Relaxed surfaces of ScCoO3 (Pnma)

Miller indices refer to the conventional cell with roughly a = 5.3 Å, b = 7.1 Å, c = 4.9 Å. A slab's termination, or an adsorbate's site, needn't be the most stable one. Unless it was free, the lattice is the bulk crystal's, which may come from another functional.

A (121) slab (16 Co, 48 O and 16 Sc atoms), relaxed in r2SCAN:
80
Lattice="7.1978 0 0 -0.5348 10.1217 0 0 0 24.611" pbc="T T F"
O 0.824 9.902 7.489
O 5.177 2.99 7.609
O 1.554 4.497 7.675
O 5.373 7.963 7.688
O 3.545 6.113 7.918
Sc 3.514 3.988 8.262
Sc 6.941 3.928 8.41
O 3.762 0.642 8.466
Co 1.899 1.117 8.519
Co 1.82 6.135 8.539
Co 5.501 1.433 8.588
O 0.15 1.914 8.62
Sc -0.108 8.645 8.61
Co 5.199 6.418 8.659
Sc 3.765 8.795 8.686
O -0.097 6.169 8.908
O 1.912 7.948 9.201
O 5.574 9.881 9.444
O 4.976 4.735 9.546
O 2.577 2.708 9.566
O 1.667 0.282 10.133
O 2.234 5.398 10.147
O 4.572 7.379 10.056
O 5.283 2.083 10.279
O 0.139 3.808 10.434
Sc 0.053 1.504 10.769
Sc 3.432 1.354 10.887
O -0.134 8.131 10.88
Co 1.952 3.761 11.041
Co 1.65 8.774 10.955
Co 5.302 8.824 11.032
O 3.464 9.443 11.004
Co 5.536 3.788 11.069
Sc 0.392 6.122 11.06
Sc 3.827 6.008 11.414
O 3.74 3.792 11.705
O 5.797 5.495 11.913
O 1.623 2.149 11.991
O 2.219 7.248 11.957
O 6.449 0.139 12.106
O 1.283 4.833 12.505
O 6.11 2.823 12.62
O 4.979 7.846 12.654
O 1.4 9.599 12.698
O 3.992 1.181 12.906
Sc 3.371 9.086 13.197
Co 2.197 1.185 13.542
Co 5.78 1.211 13.57
O 3.734 5.652 13.607
Co 1.896 6.27 13.579
Sc -0.392 8.972 13.551
Sc 4.301 3.619 13.724
Co 5.547 6.32 13.656
O 0.134 6.963 13.731
Sc 0.482 3.468 13.842
O 0.396 1.164 14.177
O 2.45 2.889 14.332
O 6.066 4.691 14.478
O 4.964 9.696 14.464
O 2.625 7.715 14.555
O 5.156 2.264 15.045
O 2.756 0.237 15.065
O 1.624 5.214 15.167
O 5.286 7.146 15.41
O 0.097 8.925 15.703
Sc 3.433 6.299 15.925
O 0.385 3.059 15.991
Co 2.232 3.539 16.023
Sc 0.108 6.45 16.001
Co 1.998 8.676 15.952
Co 5.833 3.855 16.092
O 3.971 4.331 16.145
Co 5.378 8.959 16.072
Sc 0.792 1.045 16.201
Sc 4.218 0.984 16.349
O 3.652 8.982 16.693
O 6.178 0.476 16.936
O 1.824 7.131 16.923
O 2.555 1.983 17.002
O 6.374 5.192 17.122

A (121) slab with CO added as an adsorbate (1 C, 16 Co, 49 O and 16 Sc atoms), relaxed in r2SCAN with the first 40 atoms held:
82
Lattice="7.1978 0 0 -0.5348 10.1217 0 0 0 24.611" pbc="T T F"
O 0.824 9.902 6.239
O 5.177 2.99 6.359
O 1.554 4.497 6.425
O 5.373 7.963 6.438
O 3.545 6.113 6.668
Sc 3.514 3.988 7.012
O 3.762 0.642 7.216
Sc 6.941 3.928 7.16
Co 1.899 1.117 7.269
Co 5.501 1.433 7.338
Co 1.82 6.135 7.289
O 0.15 1.914 7.37
Co 5.199 6.418 7.409
Sc -0.108 8.645 7.36
Sc 3.765 8.795 7.436
O -0.097 6.169 7.658
O 1.912 7.948 7.951
O 5.574 9.881 8.194
O 2.577 2.708 8.316
O 4.976 4.735 8.296
O 4.572 7.379 8.806
O 1.667 0.282 8.883
O 2.234 5.398 8.897
O 5.283 2.083 9.029
O 0.139 3.808 9.184
Sc 0.053 1.504 9.519
Sc 3.432 1.354 9.637
O -0.134 8.131 9.63
Co 1.65 8.774 9.705
Co 1.952 3.761 9.791
Co 5.536 3.788 9.819
Sc 0.392 6.122 9.81
Co 5.302 8.824 9.782
O 3.464 9.443 9.754
Sc 3.827 6.008 10.164
O 3.74 3.792 10.455
O 1.623 2.149 10.741
O 5.797 5.495 10.663
O 2.219 7.248 10.707
O 6.449 0.139 10.856
O 1.281 4.836 11.244
O 6.095 2.822 11.391
O 4.973 7.853 11.396
O 1.403 9.596 11.452
O 3.991 1.167 11.666
Sc 3.378 9.091 11.941
Co 2.197 1.182 12.305
Co 5.78 1.197 12.336
Co 1.894 6.268 12.309
Sc -0.394 8.981 12.296
O 3.733 5.647 12.362
Co 5.556 6.3 12.373
Sc 4.327 3.636 12.502
O 0.138 6.956 12.491
Sc 0.467 3.488 12.608
O 0.393 1.126 12.935
O 2.455 2.884 13.08
O 6.118 4.751 13.232
O 4.962 9.666 13.225
O 2.626 7.711 13.292
O 5.129 2.228 13.825
O 2.738 0.239 13.856
O 1.606 5.172 13.886
O 5.284 7.068 14.219
O 0.076 8.869 14.432
Sc 3.383 6.263 14.628
Sc 0.066 6.363 14.641
O 0.382 3.009 14.727
Co 1.966 8.651 14.687
Co 2.234 3.5 14.786
Co 5.36 8.911 14.837
Co 5.77 3.682 14.936
O 3.951 4.295 14.868
Sc 0.787 1.021 14.966
Sc 4.231 0.974 15.173
O 3.624 8.937 15.453
O 1.725 7.065 15.602
O 6.18 0.408 15.689
O 2.544 1.978 15.784
O 6.35 5.024 16.165
C 6.007 3.862 16.734
O 5.992 3.465 17.849

A (121) slab with CO added as an adsorbate (1 C, 16 Co, 49 O and 16 Sc atoms), relaxed in r2SCAN with the first 40 atoms held:
82
Lattice="7.1978 0 0 -0.5348 10.1217 0 0 0 24.611" pbc="T T F"
O 0.824 9.902 6.239
O 5.177 2.99 6.359
O 1.554 4.497 6.425
O 5.373 7.963 6.438
O 3.545 6.113 6.668
Sc 3.514 3.988 7.012
O 3.762 0.642 7.216
Sc 6.941 3.928 7.16
Co 1.899 1.117 7.269
Co 5.501 1.433 7.338
Co 1.82 6.135 7.289
O 0.15 1.914 7.37
Co 5.199 6.418 7.409
Sc -0.108 8.645 7.36
Sc 3.765 8.795 7.436
O -0.097 6.169 7.658
O 1.912 7.948 7.951
O 5.574 9.881 8.194
O 2.577 2.708 8.316
O 4.976 4.735 8.296
O 4.572 7.379 8.806
O 1.667 0.282 8.883
O 2.234 5.398 8.897
O 5.283 2.083 9.029
O 0.139 3.808 9.184
Sc 0.053 1.504 9.519
Sc 3.432 1.354 9.637
O -0.134 8.131 9.63
Co 1.65 8.774 9.705
Co 1.952 3.761 9.791
Co 5.536 3.788 9.819
Sc 0.392 6.122 9.81
Co 5.302 8.824 9.782
O 3.464 9.443 9.754
Sc 3.827 6.008 10.164
O 3.74 3.792 10.455
O 1.623 2.149 10.741
O 5.797 5.495 10.663
O 2.219 7.248 10.707
O 6.449 0.139 10.856
O 1.286 4.835 11.249
O 6.119 2.821 11.368
O 4.98 7.846 11.405
O 1.4 9.597 11.443
O 3.992 1.186 11.656
Sc 3.371 9.094 11.945
Co 2.197 1.188 12.288
Co 5.782 1.215 12.318
Co 1.892 6.272 12.316
Sc -0.393 8.974 12.289
O 3.729 5.657 12.351
Co 5.548 6.312 12.402
Sc 4.257 3.608 12.511
O 0.131 6.962 12.472
Sc 0.508 3.465 12.592
O 0.395 1.147 12.921
O 2.438 2.866 13.143
O 6.072 4.681 13.224
O 4.964 9.694 13.215
O 2.618 7.716 13.295
O 2.765 0.216 13.805
O 5.166 2.257 13.798
O 1.585 5.208 13.897
O 5.286 7.138 14.162
O 0.099 8.907 14.456
Sc 3.433 6.294 14.634
O 0.355 3.038 14.742
Sc 0.104 6.465 14.729
Co 2.004 8.663 14.705
Co 5.857 3.847 14.842
O 3.998 4.346 14.81
Co 5.376 8.953 14.823
Sc 0.798 1.008 14.93
Co 2.17 3.61 14.919
Sc 4.211 0.979 15.082
O 3.654 8.974 15.444
O 6.179 0.468 15.68
O 1.829 7.11 15.67
O 2.534 1.93 15.773
O 6.428 5.166 15.876
C 1.886 4.222 16.581
O 1.796 4.44 17.686

A (121) slab with CO added as an adsorbate (1 C, 16 Co, 49 O and 16 Sc atoms), relaxed in r2SCAN with the first 40 atoms held:
82
Lattice="7.1978 0 0 -0.5348 10.1217 0 0 0 24.611" pbc="T T F"
O 0.824 9.902 6.239
O 5.177 2.99 6.359
O 1.554 4.497 6.425
O 5.373 7.963 6.438
O 3.545 6.113 6.668
Sc 3.514 3.988 7.012
O 3.762 0.642 7.216
Sc 6.941 3.928 7.16
Co 1.899 1.117 7.269
Co 5.501 1.433 7.338
Co 1.82 6.135 7.289
O 0.15 1.914 7.37
Co 5.199 6.418 7.409
Sc -0.108 8.645 7.36
Sc 3.765 8.795 7.436
O -0.097 6.169 7.658
O 1.912 7.948 7.951
O 5.574 9.881 8.194
O 2.577 2.708 8.316
O 4.976 4.735 8.296
O 4.572 7.379 8.806
O 1.667 0.282 8.883
O 2.234 5.398 8.897
O 5.283 2.083 9.029
O 0.139 3.808 9.184
Sc 0.053 1.504 9.519
Sc 3.432 1.354 9.637
O -0.134 8.131 9.63
Co 1.65 8.774 9.705
Co 1.952 3.761 9.791
Co 5.536 3.788 9.819
Sc 0.392 6.122 9.81
Co 5.302 8.824 9.782
O 3.464 9.443 9.754
Sc 3.827 6.008 10.164
O 3.74 3.792 10.455
O 1.623 2.149 10.741
O 5.797 5.495 10.663
O 2.219 7.248 10.707
O 6.449 0.139 10.856
O 1.285 4.831 11.263
O 6.114 2.841 11.382
O 4.989 7.863 11.408
O 1.405 9.604 11.451
O 4.004 1.209 11.663
Sc 3.383 9.109 11.992
Co 2.2 1.194 12.291
Co 5.798 1.224 12.332
O 3.732 5.643 12.321
Co 1.909 6.269 12.339
Sc -0.409 8.976 12.286
Co 5.536 6.314 12.377
Sc 4.284 3.618 12.458
O 0.139 6.96 12.465
Sc 0.473 3.497 12.623
O 0.406 1.207 12.941
O 2.437 2.899 13.084
O 6.046 4.7 13.254
O 2.629 7.709 13.32
O 4.967 9.73 13.29
O 2.803 0.226 13.785
O 5.179 2.297 13.83
O 1.605 5.227 13.949
O 5.275 7.129 14.019
O 0.139 8.9 14.36
Sc 0.182 6.649 14.666
Co 2.023 8.699 14.708
O 0.357 3.083 14.825
Co 2.232 3.525 14.782
Co 5.751 3.836 14.848
Sc 3.45 6.34 14.801
O 3.939 4.298 14.895
Co 5.447 8.846 14.908
Sc 0.785 1.056 14.965
Sc 4.279 0.892 15.093
O 3.671 8.943 15.468
O 6.234 0.43 15.729
O 2.593 1.956 15.721
O 1.812 7.179 15.702
O 6.228 5.329 15.944
C 5.371 6.365 16.135
O 6.04 7.455 16.318

A (121) slab with CO added as an adsorbate (1 C, 16 Co, 49 O and 16 Sc atoms), relaxed in r2SCAN with the first 40 atoms held:
82
Lattice="7.1978 0 0 -0.5348 10.1217 0 0 0 24.611" pbc="T T F"
O 0.824 9.902 6.239
O 5.177 2.99 6.359
O 1.554 4.497 6.425
O 5.373 7.963 6.438
O 3.545 6.113 6.668
Sc 3.514 3.988 7.012
O 3.762 0.642 7.216
Sc 6.941 3.928 7.16
Co 1.899 1.117 7.269
Co 5.501 1.433 7.338
Co 1.82 6.135 7.289
O 0.15 1.914 7.37
Co 5.199 6.418 7.409
Sc -0.108 8.645 7.36
Sc 3.765 8.795 7.436
O -0.097 6.169 7.658
O 1.912 7.948 7.951
O 5.574 9.881 8.194
O 2.577 2.708 8.316
O 4.976 4.735 8.296
O 4.572 7.379 8.806
O 1.667 0.282 8.883
O 2.234 5.398 8.897
O 5.283 2.083 9.029
O 0.139 3.808 9.184
Sc 0.053 1.504 9.519
Sc 3.432 1.354 9.637
O -0.134 8.131 9.63
Co 1.65 8.774 9.705
Co 1.952 3.761 9.791
Co 5.536 3.788 9.819
Sc 0.392 6.122 9.81
Co 5.302 8.824 9.782
O 3.464 9.443 9.754
Sc 3.827 6.008 10.164
O 3.74 3.792 10.455
O 1.623 2.149 10.741
O 5.797 5.495 10.663
O 2.219 7.248 10.707
O 6.449 0.139 10.856
O 1.294 4.824 11.225
O 6.104 2.844 11.397
O 4.965 7.835 11.399
O 1.375 9.598 11.451
O 3.997 1.175 11.652
Sc 3.357 9.09 11.974
Sc -0.429 8.915 12.22
Co 2.2 1.189 12.305
Co 5.792 1.204 12.341
Co 1.909 6.246 12.307
O 3.734 5.614 12.382
Co 5.544 6.261 12.4
O 0.133 6.918 12.446
Sc 0.521 3.532 12.549
Sc 4.307 3.598 12.478
O 0.399 1.323 13.026
O 2.464 2.858 13.124
O 5.001 9.664 13.227
O 6.134 4.696 13.326
O 2.608 7.669 13.296
O 2.831 0.153 13.762
O 5.091 2.196 13.819
O 1.58 5.122 13.902
O 5.288 7.022 14.27
O 0.111 8.827 14.353
Sc 0.117 6.503 14.55
Sc 3.362 6.256 14.655
Co 2.009 8.642 14.746
Co 2.292 3.451 14.887
Co 5.66 3.604 14.902
O 3.957 4.278 14.9
Co 5.398 8.862 14.865
Sc 0.871 0.81 14.951
Sc 4.245 0.831 15.121
O 0.276 3.042 15.276
O 3.671 8.869 15.51
O 1.737 7.067 15.644
O 6.246 0.394 15.691
O 2.57 1.789 15.754
C 0.475 4.107 16.104
O 6.65 4.881 16.129
O 1.606 4.273 16.578

A (121) slab (16 Co, 48 O and 16 Sc atoms), relaxed in HSE06+D4 with the first 40 atoms held:
80
Lattice="7.1978 0 0 -0.5348 10.1217 0 0 0 24.611" pbc="T T F"
O 0.824 9.902 6.239
O 5.177 2.99 6.359
O 1.554 4.497 6.425
O 5.373 7.963 6.438
O 3.545 6.113 6.668
Sc 3.514 3.988 7.012
O 3.762 0.642 7.216
Sc 6.941 3.928 7.16
Co 1.899 1.117 7.269
Co 5.501 1.433 7.338
Co 1.82 6.135 7.289
O 0.15 1.914 7.37
Co 5.199 6.418 7.409
Sc -0.108 8.645 7.36
Sc 3.765 8.795 7.436
O -0.097 6.169 7.658
O 1.912 7.948 7.951
O 5.574 9.881 8.194
O 2.577 2.708 8.316
O 4.976 4.735 8.296
O 4.572 7.379 8.806
O 1.667 0.282 8.883
O 2.234 5.398 8.897
O 5.283 2.083 9.029
O 0.139 3.808 9.184
Sc 0.053 1.504 9.519
Sc 3.432 1.354 9.637
O -0.134 8.131 9.63
Co 1.65 8.774 9.705
Co 1.952 3.761 9.791
Co 5.536 3.788 9.819
Sc 0.392 6.122 9.81
Co 5.302 8.824 9.782
O 3.464 9.443 9.754
Sc 3.827 6.008 10.164
O 3.74 3.792 10.455
O 1.623 2.149 10.741
O 5.797 5.495 10.663
O 2.219 7.248 10.707
O 6.449 0.139 10.856
O 1.291 4.836 11.23
O 6.101 2.819 11.35
O 4.981 7.849 11.386
O 1.405 9.599 11.425
O 3.984 1.17 11.639
Sc 3.371 9.08 11.936
Co 2.191 1.179 12.26
Co 5.778 1.213 12.286
O 3.733 5.668 12.327
Co 1.892 6.269 12.296
Sc -0.384 8.965 12.259
Co 5.547 6.32 12.371
O 0.128 6.954 12.427
Sc 0.475 3.476 12.542
Sc 4.28 3.629 12.465
O 0.392 1.172 12.879
O 2.436 2.886 13.053
O 6.063 4.69 13.192
O 4.967 9.702 13.178
O 2.603 7.717 13.272
O 5.153 2.265 13.748
O 2.747 0.22 13.764
O 1.619 5.211 13.864
O 5.28 7.146 14.113
O 0.084 8.911 14.384
Sc 3.434 6.301 14.607
O 0.379 3.065 14.676
Co 2.212 3.548 14.726
Sc 0.104 6.436 14.693
Co 1.989 8.675 14.666
Co 5.827 3.856 14.795
O 3.957 4.331 14.806
Co 5.381 8.961 14.776
Sc 0.768 1.058 14.879
Sc 4.202 0.974 15.017
O 3.648 8.998 15.387
O 6.172 0.476 15.611
O 1.821 7.124 15.604
O 2.541 1.981 15.666
O 6.378 5.191 15.811

A (121) slab with CO added as an adsorbate (1 C, 16 Co, 49 O and 16 Sc atoms), relaxed in HSE06+D4 with the first 40 atoms held:
82
Lattice="7.1978 0 0 -0.5348 10.1217 0 0 0 24.611" pbc="T T F"
O 0.824 9.902 6.239
O 5.177 2.99 6.359
O 1.554 4.497 6.425
O 5.373 7.963 6.438
O 3.545 6.113 6.668
Sc 3.514 3.988 7.012
O 3.762 0.642 7.216
Sc 6.941 3.928 7.16
Co 1.899 1.117 7.269
Co 5.501 1.433 7.338
Co 1.82 6.135 7.289
O 0.15 1.914 7.37
Co 5.199 6.418 7.409
Sc -0.108 8.645 7.36
Sc 3.765 8.795 7.436
O -0.097 6.169 7.658
O 1.912 7.948 7.951
O 5.574 9.881 8.194
O 2.577 2.708 8.316
O 4.976 4.735 8.296
O 4.572 7.379 8.806
O 1.667 0.282 8.883
O 2.234 5.398 8.897
O 5.283 2.083 9.029
O 0.139 3.808 9.184
Sc 0.053 1.504 9.519
Sc 3.432 1.354 9.637
O -0.134 8.131 9.63
Co 1.65 8.774 9.705
Co 1.952 3.761 9.791
Co 5.536 3.788 9.819
Sc 0.392 6.122 9.81
Co 5.302 8.824 9.782
O 3.464 9.443 9.754
Sc 3.827 6.008 10.164
O 3.74 3.792 10.455
O 1.623 2.149 10.741
O 5.797 5.495 10.663
O 2.219 7.248 10.707
O 6.449 0.139 10.856
O 1.289 4.84 11.221
O 6.088 2.816 11.37
O 4.974 7.854 11.377
O 1.407 9.596 11.428
O 3.983 1.156 11.647
Sc 3.377 9.084 11.928
Co 2.19 1.178 12.273
Co 5.775 1.198 12.3
O 3.729 5.663 12.331
Co 1.892 6.267 12.279
Co 5.552 6.306 12.347
Sc -0.384 8.978 12.253
O 0.132 6.95 12.441
Sc 4.308 3.641 12.49
Sc 0.459 3.498 12.56
O 0.389 1.139 12.89
O 2.44 2.884 13.051
O 6.108 4.754 13.169
O 4.968 9.671 13.185
O 2.605 7.713 13.26
O 2.73 0.224 13.803
O 5.132 2.231 13.772
O 1.599 5.181 13.838
O 5.284 7.068 14.172
O 0.067 8.851 14.366
Sc 3.389 6.267 14.569
Sc 0.074 6.379 14.578
O 0.386 3.029 14.673
Co 2.216 3.514 14.737
Co 1.962 8.656 14.652
O 3.933 4.307 14.801
Co 5.366 8.919 14.788
Sc 0.766 1.047 14.898
Co 5.776 3.713 14.88
Sc 4.214 0.971 15.087
O 3.624 8.964 15.395
O 1.729 7.067 15.54
O 6.176 0.414 15.612
O 2.534 1.978 15.696
O 6.351 5.045 16.098
C 6 3.902 16.675
O 5.965 3.515 17.787
